Relaxed point defects in Cu2SiTeS2 (Cmc21)

Each is one defect in a periodic cell, named by the atoms that it adds and removes. Nearby atoms may have rearranged, and its site needn't be the most stable one. Unless it was free, the lattice is the bulk crystal's, which may come from another functional.

Cu in place of one S atom (Cu25S23Si12Te12, charge -3), loosely relaxed in r2SCAN:
72
Lattice="-11.2107 0 0 -5.6054 10.0393 0 0 0 -12.8514" pbc="T T T"
Cu -3.58 4.368 -12.783
Cu -13.228 7.731 -12.825
Cu -9.125 7.687 -12.798
Cu -7.78 4.206 -12.735
Cu -9.56 2.345 -10.962
Te -5.416 1.098 -10.67
Te -11.299 4.341 -10.675
Cu -14.491 9.995 -10.654
S -1.833 1.058 -10.615
S -13.029 7.937 -10.558
Te -5.301 8.16 -10.63
S -7.659 4.089 -10.474
S -3.789 4.379 -10.508
S -9.276 7.699 -10.508
Si -5.782 5.326 -10.33
Si -11.1 8.667 -10.032
Si -10.974 0.775 -9.913
Cu -13.352 5.794 -9.658
Cu -7.549 1.961 -9.604
Cu -3.408 2.341 -9.553
Cu -9.303 5.556 -9.601
Cu -7.565 9.02 -9.62
Te -5.678 5.565 -7.601
Te -11.22 2.296 -7.55
Te -11.235 8.896 -7.466
S -7.467 2.175 -7.323
S -3.742 2.25 -7.288
S -13.092 5.625 -7.327
S -9.428 5.576 -7.29
S -15.029 8.925 -7.296
S -7.465 8.931 -7.303
Si -5.588 1.32 -6.834
Si -5.619 7.97 -6.838
Si -11.275 4.639 -6.739
Cu -9.293 1.029 -6.416
Cu -1.927 1.035 -6.399
Cu -7.637 4.347 -6.448
Cu -3.648 4.426 -6.433
Cu -13.305 7.709 -6.417
Cu -9.198 7.702 -6.421
Te -5.587 1.094 -4.262
Te -5.637 7.779 -4.254
Te -11.232 4.495 -4.164
S -9.388 1.112 -4.126
S -1.842 1.105 -4.1
S -7.464 4.446 -4.128
S -3.809 4.463 -4.114
S -13.049 7.785 -4.128
S -9.368 7.78 -4.118
Si -11.223 2.031 -3.551
Si -11.212 8.687 -3.592
Si -5.648 5.358 -3.5
Cu -7.635 2.313 -3.26
Cu -14.817 9.013 -3.289
Cu -3.587 2.35 -3.214
Cu -13.296 5.661 -3.168
Cu -9.186 5.666 -3.16
Cu -7.64 9.007 -3.194
Te -11.156 2.241 -0.993
S -7.378 2.204 -0.974
S -14.956 8.893 -1.027
Te -11.175 8.893 -1.033
S -3.727 2.258 -0.93
S -13.08 5.607 -0.894
S -9.372 5.577 -0.883
Te -5.68 5.559 -0.912
S -7.43 8.933 -0.915
Si -5.542 1.323 -0.389
Si -11.23 4.733 -0.263
Si -5.577 8.078 -0.283
Cu -9.081 0.922 -0.081
Cu -2.005 1.007 -0.013

Cu in place of one S atom (Cu25S23Si12Te12, charge -2, atomic moments summing to 0.6 μB), loosely relaxed in r2SCAN:
72
Lattice="-11.2107 0 0 -5.6054 10.0393 0 0 0 -12.8514" pbc="T T T"
Cu -7.744 4.235 -12.758
Cu -3.58 4.377 -12.802
Cu -13.222 7.725 -12.83
Cu -9.144 7.682 -12.806
Cu -9.57 2.377 -10.946
Te -5.43 1.115 -10.68
Te -11.295 4.372 -10.686
S -1.871 1.088 -10.594
S -13.06 7.975 -10.564
Te -5.374 8.057 -10.592
Cu -14.532 10.015 -10.611
S -7.598 4.171 -10.494
S -3.777 4.42 -10.522
S -9.303 7.719 -10.519
Si -5.732 5.333 -10.206
Si -11.122 8.693 -10.034
Si -11.027 0.825 -9.938
Cu -13.324 5.825 -9.674
Cu -7.542 2.017 -9.633
Cu -9.291 5.57 -9.617
Cu -7.588 9.031 -9.611
Cu -3.457 2.379 -9.548
Te -11.201 2.201 -7.556
Te -5.665 5.549 -7.542
Te -11.227 8.88 -7.466
S -13.073 5.597 -7.35
S -7.461 2.162 -7.347
S -3.743 2.236 -7.29
S -9.402 5.541 -7.313
S -15.026 8.916 -7.315
S -7.47 8.918 -7.295
Si -5.588 1.303 -6.828
Si -11.25 4.609 -6.804
Si -5.613 7.976 -6.82
Cu -9.251 1.006 -6.397
Cu -1.952 1.016 -6.387
Cu -7.637 4.305 -6.437
Cu -3.62 4.402 -6.426
Cu -13.303 7.697 -6.428
Cu -9.196 7.667 -6.418
Te -5.584 1.094 -4.261
Te -11.23 4.467 -4.221
Te -5.632 7.787 -4.236
S -9.377 1.096 -4.113
S -1.839 1.096 -4.093
S -7.468 4.443 -4.124
S -3.799 4.454 -4.114
S -13.061 7.782 -4.132
S -9.374 7.774 -4.122
Si -11.214 2.017 -3.555
Si -11.221 8.68 -3.6
Si -5.642 5.353 -3.527
Cu -7.632 2.313 -3.256
Cu -3.579 2.342 -3.209
Cu -13.276 5.657 -3.186
Cu -9.205 5.661 -3.176
Cu -14.814 9.011 -3.239
Cu -7.652 9.002 -3.186
Te -11.169 2.243 -0.99
S -7.373 2.22 -0.97
S -14.968 8.91 -0.965
Te -11.182 8.901 -1.04
S -3.719 2.26 -0.923
S -13.075 5.612 -0.909
S -9.367 5.575 -0.898
Te -5.665 5.574 -0.944
S -7.44 8.931 -0.903
Si -5.537 1.327 -0.396
Si -11.227 4.74 -0.283
Si -5.598 8.068 -0.273
Cu -9.068 0.954 -0.08
Cu -2.007 0.998 0.001

Cu in place of one Te atom (Cu25S24Si12Te11, charge +1), loosely relaxed in r2SCAN:
72
Lattice="-11.2107 0 0 -5.6054 10.0393 0 0 0 -12.8514" pbc="T T T"
Cu -2.034 1.009 -12.842
Cu -7.635 4.353 -12.834
Cu -3.571 4.372 -12.843
Te -5.601 1.111 -10.694
Te -5.593 7.8 -10.704
S -9.382 1.061 -10.579
S -1.838 1.078 -10.558
Te -11.202 4.38 -10.631
S -3.763 4.439 -10.557
S -13.046 7.746 -10.574
S -9.374 7.755 -10.577
S -7.467 4.437 -10.549
Si -11.215 8.681 -10.066
Si -5.619 5.341 -10.048
Si -11.214 1.908 -9.809
Cu -7.678 2.29 -9.669
Cu -3.563 2.312 -9.658
Cu -14.756 9.011 -9.694
Cu -7.661 9.007 -9.699
Cu -13.221 5.63 -9.61
Cu -9.218 5.661 -9.593
Cu -11.18 2.297 -7.529
Te -5.613 5.592 -7.477
Te -11.222 8.922 -7.495
S -7.467 2.279 -7.371
S -3.74 2.279 -7.366
S -14.983 8.988 -7.406
S -7.427 8.985 -7.405
S -13.018 5.574 -7.326
S -9.4 5.57 -7.318
Si -5.598 1.347 -6.838
Si -11.202 4.503 -6.824
Si -5.607 8.049 -6.836
Cu -13.283 7.715 -6.467
Cu -2.129 0.947 -6.396
Cu -9.079 0.951 -6.427
Cu -7.658 4.387 -6.412
Cu -3.547 4.393 -6.433
Cu -9.167 7.731 -6.442
Te -5.583 1.128 -4.274
Te -5.593 7.845 -4.274
S -9.387 1.155 -4.183
S -1.828 1.164 -4.166
Te -11.209 4.527 -4.245
S -13.068 7.808 -4.161
S -7.451 4.462 -4.129
S -3.764 4.47 -4.139
S -9.358 7.795 -4.149
Si -11.215 2.09 -3.599
Si -5.612 5.375 -3.611
Si -11.217 8.701 -3.625
Cu -7.632 2.323 -3.237
Cu -3.581 2.358 -3.207
Cu -13.257 5.688 -3.19
Cu -9.184 5.681 -3.182
Cu -14.789 9.084 -3.222
Cu -7.641 9.065 -3.241
Te -5.615 5.583 -1.056
Te -11.217 8.92 -1.069
Te -11.211 2.221 -1.041
S -7.437 2.257 -0.943
S -3.751 2.254 -0.923
S -13.044 5.574 -0.906
S -9.367 5.576 -0.9
S -14.954 8.942 -0.932
S -7.452 8.951 -0.94
Si -5.595 1.336 -0.402
Si -5.598 8.04 -0.405
Si -11.202 4.66 -0.328
Cu -9.144 1.022 -0.015
Cu -13.236 7.686 -0.008
Cu -9.17 7.706 -0.018

Cu in place of one Te atom (Cu25S24Si12Te11, charge -1), relaxed in r2SCAN:
72
Lattice="-11.2107 0 0 -5.6054 10.0393 0 0 0 -12.8514" pbc="T T T"
Cu -7.644 4.36 -12.829
Cu -3.586 4.373 -12.845
Cu -13.246 7.714 -12.841
Te -5.626 1.114 -10.701
Te -5.612 7.792 -10.709
S -9.391 1.035 -10.637
S -1.892 1.047 -10.635
Te -11.236 4.321 -10.607
S -3.78 4.446 -10.559
S -13.058 7.744 -10.557
S -9.404 7.742 -10.566
S -7.489 4.441 -10.547
Si -11.233 8.683 -10.057
Si -5.64 5.338 -10.05
Si -11.254 1.763 -9.782
Cu -7.719 2.29 -9.678
Cu -3.574 2.313 -9.67
Cu -14.78 9.01 -9.69
Cu -7.684 9.002 -9.708
Cu -13.229 5.625 -9.594
Cu -9.268 5.64 -9.577
Cu -11.201 2.386 -7.63
Te -5.63 5.607 -7.483
Te -11.241 8.941 -7.488
S -7.487 2.285 -7.381
S -3.75 2.302 -7.374
S -14.999 9.005 -7.401
S -7.439 9.002 -7.416
S -13.002 5.594 -7.307
S -9.411 5.615 -7.291
Si -5.61 1.369 -6.862
Si -5.62 8.071 -6.856
Si -11.188 4.468 -6.771
Cu -13.287 7.72 -6.469
Cu -9.184 7.759 -6.45
Cu -9.116 0.983 -6.429
Cu -2.126 0.975 -6.418
Cu -7.666 4.396 -6.432
Cu -3.552 4.431 -6.446
Te -5.603 1.162 -4.292
Te -5.614 7.861 -4.296
S -9.399 1.183 -4.18
S -1.833 1.191 -4.18
Te -11.22 4.577 -4.188
S -13.077 7.847 -4.16
S -7.474 4.508 -4.141
S -3.774 4.511 -4.146
S -9.375 7.846 -4.149
Si -11.224 2.133 -3.603
Si -5.629 5.397 -3.616
Si -11.233 8.739 -3.624
Cu -7.649 9.091 -3.256
Cu -7.649 2.374 -3.25
Cu -3.586 2.395 -3.235
Cu -13.281 5.736 -3.174
Cu -9.188 5.747 -3.163
Cu -14.812 9.098 -3.244
Te -5.627 5.581 -1.06
Te -11.23 8.93 -1.064
Te -11.226 2.226 -1.049
S -7.45 2.264 -0.957
S -3.779 2.259 -0.951
S -14.981 8.935 -0.959
S -7.463 8.938 -0.966
S -13.055 5.594 -0.882
S -9.391 5.586 -0.877
Si -5.612 1.346 -0.408
Si -5.614 8.038 -0.415
Si -11.221 4.665 -0.286
Cu -9.166 1.022 -0.05
Cu -2.05 1.007 -0.045
Cu -9.188 7.721 -0.002

Cu in place of one Te atom (Cu25S24Si12Te11, charge -3), relaxed in r2SCAN:
72
Lattice="-11.2107 0 0 -5.6054 10.0393 0 0 0 -12.8514" pbc="T T T"
Cu -7.655 4.356 -12.816
Cu -3.556 4.374 -12.835
Cu -13.226 7.721 -12.838
Cu -9.202 7.724 -12.826
S -1.774 0.979 -10.747
Te -5.604 7.749 -10.676
S -9.356 1.047 -10.619
Te -5.499 1.174 -10.636
Te -11.214 4.329 -10.636
S -3.733 4.421 -10.551
S -13.037 7.792 -10.559
S -7.472 4.415 -10.534
S -9.412 7.784 -10.546
Si -5.604 5.275 -10.024
Si -11.231 8.73 -9.953
Si -11.228 1.773 -9.749
Cu -14.788 9.018 -9.686
Cu -7.662 9.01 -9.687
Cu -7.657 2.221 -9.583
Cu -3.247 2.315 -9.579
Cu -13.204 5.666 -9.581
Cu -9.252 5.665 -9.597
Cu -11.892 2.553 -7.766
Te -5.588 5.394 -7.459
Te -11.229 9.227 -7.477
S -2.921 2.371 -7.365
S -15.06 8.908 -7.402
S -7.432 8.85 -7.396
Si -5.959 1.91 -7.267
S -8.106 2.314 -7.339
S -9.47 5.736 -7.325
S -13.021 5.843 -7.301
Si -11.279 4.565 -6.984
Si -5.63 7.896 -6.852
Cu -7.786 4.444 -6.474
Cu -3.382 4.384 -6.427
Cu -9.278 7.825 -6.418
Cu -13.187 7.929 -6.425
Cu -1.91 0.749 -6.281
Cu -9.349 0.792 -6.31
Te -5.603 1.183 -4.478
Te -11.224 4.522 -4.312
Te -5.611 7.809 -4.287
S -9.417 1.117 -4.093
S -1.821 1.081 -4.059
S -7.474 4.472 -4.149
S -3.757 4.47 -4.141
S -9.431 7.826 -4.128
S -13.05 7.859 -4.13
Si -11.239 2.103 -3.588
Si -5.617 5.346 -3.623
Si -11.239 8.858 -3.632
Cu -7.586 2.304 -3.272
Cu -3.644 2.322 -3.263
Cu -13.236 5.709 -3.211
Cu -9.228 5.694 -3.193
Cu -14.812 9.032 -3.205
Cu -7.671 8.968 -3.229
Te -5.618 5.533 -1.053
Te -11.221 8.945 -1.053
Te -11.213 2.254 -1.035
S -7.443 2.262 -0.954
S -3.774 2.257 -0.959
S -7.451 8.872 -0.954
S -13.051 5.614 -0.914
S -9.382 5.603 -0.901
S -14.992 8.921 -0.923
Si -5.606 1.358 -0.364
Si -5.607 7.989 -0.387
Si -11.217 4.705 -0.29
Cu -2.037 0.965 -0.13
Cu -9.161 1.029 -0.032

Cu in place of one Te atom (Cu25S24Si12Te11, charge -2, atomic moments summing to 0.5 μB), relaxed in r2SCAN:
72
Lattice="-11.2107 0 0 -5.6054 10.0393 0 0 0 -12.8514" pbc="T T T"
Cu -7.65 4.36 -12.837
Cu -13.254 7.712 -12.826
Cu -9.186 7.722 -12.847
Te -5.628 1.135 -10.689
Te -5.606 7.786 -10.696
S -9.408 1.03 -10.633
S -1.874 1.041 -10.635
Te -11.224 4.313 -10.624
S -7.491 4.436 -10.555
S -3.772 4.435 -10.565
S -9.405 7.758 -10.56
S -13.053 7.749 -10.545
Si -5.635 5.32 -10.049
Si -11.232 8.698 -10.027
Si -11.257 1.778 -9.742
Cu -7.753 2.29 -9.659
Cu -14.778 9.014 -9.675
Cu -7.676 9.004 -9.686
Cu -3.541 2.304 -9.648
Cu -13.219 5.613 -9.6
Cu -9.264 5.649 -9.587
Cu -11.254 2.362 -7.593
Te -5.624 5.568 -7.491
Te -11.23 8.995 -7.477
S -7.618 2.273 -7.374
S -3.624 2.276 -7.363
S -15.003 8.98 -7.384
S -7.428 8.988 -7.391
S -13.01 5.636 -7.314
S -9.412 5.655 -7.301
Si -5.613 1.466 -6.906
Si -11.193 4.476 -6.856
Si -5.618 8.04 -6.856
Cu -7.691 4.393 -6.459
Cu -3.525 4.408 -6.468
Cu -13.259 7.747 -6.45
Cu -9.255 1.007 -6.439
Cu -1.944 1.039 -6.435
Cu -9.183 7.786 -6.435
Te -5.606 1.16 -4.324
Te -5.61 7.843 -4.287
S -9.414 1.158 -4.161
S -1.837 1.167 -4.154
S -7.476 4.487 -4.155
S -3.773 4.496 -4.162
Te -11.222 4.554 -4.241
S -13.072 7.846 -4.142
S -9.379 7.843 -4.138
Si -11.234 2.124 -3.605
Si -5.63 5.377 -3.631
Si -11.23 8.754 -3.614
Cu -7.649 2.347 -3.256
Cu -3.605 2.379 -3.242
Cu -13.268 5.717 -3.2
Cu -9.201 5.727 -3.189
Cu -14.813 9.083 -3.226
Cu -7.647 9.078 -3.246
Te -5.628 5.57 -1.071
Te -11.225 2.252 -1.046
S -7.454 2.256 -0.957
S -3.781 2.255 -0.952
Te -11.235 8.922 -1.048
S -7.459 8.939 -0.954
S -13.068 5.61 -0.91
S -9.38 5.599 -0.903
S -14.989 8.932 -0.943
Si -5.614 1.345 -0.398
Si -5.618 8.029 -0.405
Si -11.223 4.704 -0.294
Cu -9.176 1.026 -0.042
Cu -2.041 1.017 -0.044
Cu -3.58 4.374 -0.002

Cu in place of one Si atom (Cu25S24Si11Te12, charge -3), relaxed in r2SCAN:
72
Lattice="-11.2107 0 0 -5.6054 10.0393 0 0 0 -12.8514" pbc="T T T"
Cu -9.075 0.99 -12.802
Cu -2.097 1.001 -12.779
Cu -7.648 4.368 -12.822
Cu -3.558 4.384 -12.833
Cu -13.23 7.692 -12.833
Cu -9.15 7.714 -12.831
Te -5.591 1.095 -10.72
Te -11.227 4.298 -10.698
Te -5.575 7.891 -10.667
S -9.175 1.018 -10.578
S -2.058 1.035 -10.558
S -3.791 4.468 -10.551
S -7.47 4.436 -10.541
S -13.028 7.721 -10.548
S -9.375 7.715 -10.548
Cu -11.219 1.702 -10.257
Si -5.642 5.399 -10.081
Si -11.201 8.669 -10.089
Cu -7.627 2.316 -9.629
Cu -3.596 2.374 -9.623
Cu -13.178 5.59 -9.646
Cu -9.303 5.59 -9.631
Cu -14.698 9.039 -9.632
Cu -7.703 9.033 -9.644
Te -11.21 2.239 -7.613
Te -5.617 5.588 -7.512
Te -11.213 8.927 -7.514
S -7.443 2.259 -7.342
S -3.753 2.258 -7.341
S -13.029 5.593 -7.336
S -9.399 5.585 -7.329
S -14.971 8.966 -7.334
S -7.44 8.968 -7.344
Si -5.593 1.357 -6.845
Si -11.212 4.568 -6.8
Si -5.6 8.048 -6.843
Cu -3.568 4.384 -6.457
Cu -9.171 7.718 -6.46
Cu -9.247 1.105 -6.425
Cu -1.939 1.085 -6.414
Cu -7.635 4.374 -6.444
Cu -13.23 7.708 -6.444
Te -5.595 1.132 -4.28
Te -5.594 7.838 -4.27
Te -11.211 4.503 -4.23
S -3.782 4.468 -4.154
S -9.37 7.811 -4.153
S -9.383 1.12 -4.128
S -1.836 1.123 -4.118
S -7.452 4.47 -4.144
S -13.05 7.812 -4.143
Si -5.62 5.379 -3.596
Si -11.213 8.717 -3.6
Si -11.219 2.048 -3.526
Cu -7.644 2.333 -3.238
Cu -3.584 2.36 -3.216
Cu -13.263 5.676 -3.215
Cu -9.192 5.703 -3.199
Cu -14.792 9.046 -3.209
Cu -7.636 9.026 -3.22
Te -11.211 2.237 -0.979
S -7.431 2.271 -0.957
Te -5.617 5.579 -1.038
Te -11.208 8.926 -1.041
S -3.767 2.27 -0.943
S -13.055 5.605 -0.94
S -9.369 5.608 -0.926
S -14.961 8.932 -0.934
S -7.435 8.952 -0.934
Si -5.597 1.363 -0.39
Si -5.594 8.054 -0.375
Si -11.209 4.729 -0.267

Cu in place of one Si atom (Cu25S24Si11Te12, charge -2, atomic moments summing to 0.8 μB), loosely relaxed in r2SCAN:
72
Lattice="-11.2107 0 0 -5.6054 10.0393 0 0 0 -12.8514" pbc="T T T"
Cu -9.138 1.031 -12.816
Cu -2.114 0.956 -12.82
Cu -7.63 4.366 -12.833
Cu -3.545 4.38 -12.83
Cu -13.241 7.708 -12.837
Te -5.609 1.113 -10.692
Te -11.209 4.446 -10.703
Te -5.581 7.839 -10.674
S -1.983 0.964 -10.605
S -9.298 1.079 -10.592
S -13.058 7.777 -10.551
S -9.383 7.75 -10.566
S -7.448 4.438 -10.545
S -3.752 4.431 -10.543
Cu -11.303 1.965 -10.14
Si -5.605 5.362 -10.058
Si -11.208 8.68 -10.057
Cu -7.665 2.292 -9.66
Cu -14.738 9.093 -9.68
Cu -3.554 2.269 -9.642
Cu -9.229 5.635 -9.623
Cu -13.208 5.662 -9.643
Cu -7.67 8.988 -9.633
Te -11.215 2.245 -7.516
Te -5.606 5.583 -7.49
Te -11.215 8.927 -7.496
S -7.443 2.248 -7.354
S -14.966 8.959 -7.356
S -3.745 2.244 -7.345
S -13.028 5.593 -7.338
S -9.376 5.584 -7.326
S -7.444 8.947 -7.34
Si -5.593 1.349 -6.841
Si -11.201 4.597 -6.796
Si -5.591 8.047 -6.841
Cu -3.56 4.376 -6.455
Cu -1.961 1.049 -6.399
Cu -9.221 1.075 -6.416
Cu -7.623 4.362 -6.434
Cu -13.234 7.709 -6.441
Cu -9.176 7.711 -6.445
Te -5.592 1.118 -4.275
Te -5.585 7.815 -4.272
Te -11.204 4.484 -4.232
S -3.767 4.46 -4.154
S -9.378 1.113 -4.117
S -1.842 1.115 -4.11
S -7.447 4.46 -4.14
S -13.058 7.805 -4.144
S -9.37 7.8 -4.148
Si -5.61 5.366 -3.604
Si -11.217 8.705 -3.611
Si -11.219 2.033 -3.539
Cu -7.633 2.327 -3.232
Cu -3.589 2.351 -3.218
Cu -13.25 5.675 -3.216
Cu -9.187 5.689 -3.205
Cu -14.796 9.036 -3.207
Cu -7.63 9.012 -3.239
Te -11.216 8.928 -1.056
Te -11.238 2.239 -0.991
Te -5.597 5.571 -1.042
S -7.442 8.915 -0.956
S -7.436 2.262 -0.948
S -3.765 2.262 -0.939
S -13.049 5.614 -0.935
S -9.355 5.6 -0.932
S -14.968 8.942 -0.929
Si -5.599 1.354 -0.399
Si -5.595 8.039 -0.388
Si -11.2 4.728 -0.305
Cu -9.172 7.711 0

Si in place of one S atom (Cu24S23Si13Te12, charge -2), loosely relaxed in r2SCAN:
72
Lattice="-11.2107 0 0 -5.6054 10.0393 0 0 0 -12.8514" pbc="T T T"
Cu -2.038 1.074 -12.791
Cu -3.605 4.4 -12.817
Cu -13.168 7.701 -12.828
Cu -9.069 7.698 -12.828
Cu -7.669 4.282 -12.735
Si -9.48 0.823 -10.855
Te -5.566 1.052 -10.703
Te -11.311 4.428 -10.664
S -3.949 4.508 -10.566
Te -5.249 8.4 -10.632
S -2.078 1.217 -10.51
S -7.604 4.023 -10.471
S -12.902 7.739 -10.541
S -9.189 7.687 -10.53
Si -5.955 5.471 -10.322
Si -11.333 1.915 -10.111
Si -11.041 8.628 -10.065
Cu -9.19 5.508 -9.675
Cu -13.388 5.606 -9.657
Cu -7.559 9.104 -9.681
Cu -7.809 1.801 -9.594
Cu -3.744 2.496 -9.582
Cu -14.26 9.29 -9.403
Te -5.65 5.595 -7.601
Te -11.231 2.24 -7.506
Te -11.177 8.908 -7.487
S -13.084 5.572 -7.365
S -9.389 5.581 -7.352
S -7.435 8.965 -7.36
S -7.456 2.222 -7.321
S -3.796 2.285 -7.309
S -14.952 8.923 -7.232
Si -5.611 1.328 -6.817
Si -11.23 4.666 -6.828
Si -5.614 7.979 -6.843
Cu -9.215 1.037 -6.417
Cu -2.034 1.039 -6.441
Cu -7.599 4.384 -6.436
Cu -3.649 4.431 -6.405
Cu -13.194 7.65 -6.427
Cu -9.146 7.712 -6.435
Te -5.597 1.107 -4.258
Te -11.216 4.482 -4.265
Te -5.62 7.833 -4.269
S -9.405 1.142 -4.141
S -1.88 1.125 -4.146
S -7.445 4.481 -4.131
S -3.798 4.491 -4.109
S -13.013 7.779 -4.146
S -9.34 7.792 -4.127
Si -11.263 2.045 -3.608
Si -11.187 8.696 -3.597
Si -5.633 5.411 -3.521
Cu -7.646 2.348 -3.276
Cu -14.776 9.023 -3.339
Cu -3.603 2.372 -3.21
Cu -13.253 5.661 -3.191
Cu -9.195 5.672 -3.175
Cu -7.631 9.047 -3.185
Te -11.191 2.205 -1.066
S -14.865 8.87 -1.085
S -7.37 2.265 -0.998
Te -11.142 8.901 -1.042
S -3.747 2.281 -0.928
S -13.05 5.577 -0.912
S -9.363 5.564 -0.889
Te -5.665 5.655 -0.93
S -7.385 9.007 -0.902
Si -5.564 1.338 -0.401
Si -11.211 4.66 -0.352
Si -5.503 8.169 -0.302
Cu -9.077 0.951 -0.225

Si in place of one S atom (Cu24S23Si13Te12, charge -1, atomic moments summing to 0.6 μB), loosely relaxed in r2SCAN:
72
Lattice="-11.2107 0 0 -5.6054 10.0393 0 0 0 -12.8514" pbc="T T T"
Cu -2.053 1.043 -12.812
Cu -7.637 4.299 -12.757
Cu -3.583 4.395 -12.837
Cu -13.197 7.714 -12.841
Cu -9.108 7.716 -12.848
Si -9.418 0.942 -10.848
Te -5.6 1.099 -10.71
Te -11.231 4.437 -10.67
S -3.843 4.521 -10.557
S -12.958 7.787 -10.554
Te -5.384 8.05 -10.646
S -2.063 1.19 -10.53
S -7.476 4.238 -10.479
S -9.266 7.737 -10.547
Si -11.329 1.906 -10.112
Si -5.737 5.435 -10.1
Si -11.103 8.684 -10.06
Cu -13.288 5.663 -9.685
Cu -7.577 9.075 -9.704
Cu -7.81 1.904 -9.559
Cu -3.715 2.472 -9.597
Cu -9.156 5.598 -9.638
Cu -14.461 9.262 -9.47
Te -11.238 2.233 -7.513
Te -5.628 5.573 -7.516
Te -11.187 8.913 -7.491
S -13.066 5.582 -7.368
S -7.425 8.965 -7.378
S -7.447 2.248 -7.292
S -3.785 2.268 -7.322
S -9.385 5.595 -7.345
S -14.945 8.92 -7.249
Si -5.606 1.329 -6.807
Si -11.222 4.66 -6.829
Si -5.606 8.012 -6.832
Cu -9.209 1.032 -6.426
Cu -2.026 1.035 -6.419
Cu -7.63 4.381 -6.411
Cu -3.586 4.383 -6.414
Cu -13.193 7.65 -6.419
Cu -9.127 7.728 -6.429
Te -5.597 1.117 -4.256
Te -11.215 4.488 -4.272
Te -5.625 7.832 -4.272
S -9.414 1.122 -4.148
S -1.882 1.11 -4.141
S -7.459 4.462 -4.121
S -3.789 4.47 -4.121
S -13.018 7.776 -4.142
S -9.347 7.785 -4.13
Si -11.267 2.044 -3.616
Si -5.634 5.384 -3.566
Si -11.191 8.699 -3.609
Cu -7.666 2.314 -3.27
Cu -14.777 9.016 -3.33
Cu -3.593 2.381 -3.19
Cu -13.267 5.653 -3.184
Cu -9.198 5.668 -3.168
Cu -7.643 9.028 -3.186
Te -11.217 2.207 -1.074
S -14.909 8.854 -1.069
Te -11.165 8.909 -1.052
S -7.406 2.26 -0.992
Te -5.648 5.606 -0.994
S -3.761 2.281 -0.919
S -13.038 5.59 -0.907
S -9.359 5.574 -0.889
S -7.402 8.985 -0.9
Si -5.59 1.34 -0.413
Si -11.199 4.662 -0.358
Si -5.54 8.093 -0.351
Cu -9.133 0.934 -0.199

Si in place of one Te atom (Cu24S24Si13Te11, charge -2), loosely relaxed in r2SCAN:
72
Lattice="-11.2107 0 0 -5.6054 10.0393 0 0 0 -12.8514" pbc="T T T"
Cu -9.182 1.031 -12.829
Cu -1.996 1.019 -12.814
Cu -7.631 4.354 -12.846
Cu -13.227 7.697 -12.838
Te -5.593 1.131 -10.677
Te -11.214 4.434 -10.682
Te -5.588 7.817 -10.679
S -9.404 1.113 -10.557
S -7.457 4.442 -10.56
S -3.764 4.439 -10.567
S -9.359 7.797 -10.556
S -1.804 1.118 -10.545
S -13.059 7.803 -10.55
Si -5.614 5.346 -10.039
Si -11.211 8.701 -10.028
Si -11.214 2.007 -9.738
Cu -7.678 2.304 -9.623
Cu -3.542 2.321 -9.614
Cu -13.236 5.661 -9.627
Cu -9.214 5.668 -9.619
Cu -14.784 9.075 -9.609
Cu -7.638 9.051 -9.625
Te -5.622 5.568 -7.484
Te -11.215 8.94 -7.482
Si -11.212 2.197 -7.438
S -13.023 5.596 -7.35
S -7.488 2.237 -7.338
S -3.705 2.236 -7.334
S -9.419 5.596 -7.345
S -14.972 8.965 -7.321
S -7.445 8.958 -7.329
Si -11.218 4.436 -6.961
Si -5.591 1.384 -6.868
Si -5.599 8.044 -6.847
Cu -1.796 1.139 -6.502
Cu -9.392 1.185 -6.503
Cu -7.679 4.364 -6.463
Cu -3.545 4.373 -6.473
Cu -13.231 7.694 -6.442
Cu -9.181 7.706 -6.449
Te -5.596 1.116 -4.285
Te -11.212 4.439 -4.329
Te -5.594 7.793 -4.275
S -9.366 1.083 -4.159
S -1.842 1.09 -4.151
S -7.458 4.443 -4.155
S -3.764 4.44 -4.161
S -13.053 7.791 -4.141
S -9.365 7.791 -4.146
Si -11.212 2.013 -3.641
Si -5.614 5.339 -3.628
Si -11.212 8.7 -3.627
Cu -7.645 2.311 -3.237
Cu -3.578 2.323 -3.221
Cu -13.224 5.647 -3.241
Cu -9.221 5.66 -3.231
Cu -14.798 9.023 -3.212
Cu -7.629 9.015 -3.226
Te -11.211 2.227 -1.067
Te -5.617 5.568 -1.06
Te -11.218 8.924 -1.06
S -7.442 2.24 -0.935
S -3.751 2.236 -0.926
S -13.044 5.591 -0.941
S -9.37 5.587 -0.934
S -14.968 8.934 -0.919
S -7.442 8.942 -0.925
Si -5.594 1.339 -0.386
Si -11.205 4.67 -0.362
Si -5.599 8.029 -0.387
Cu -3.566 4.369 -0.01
Cu -9.178 7.713 0.001
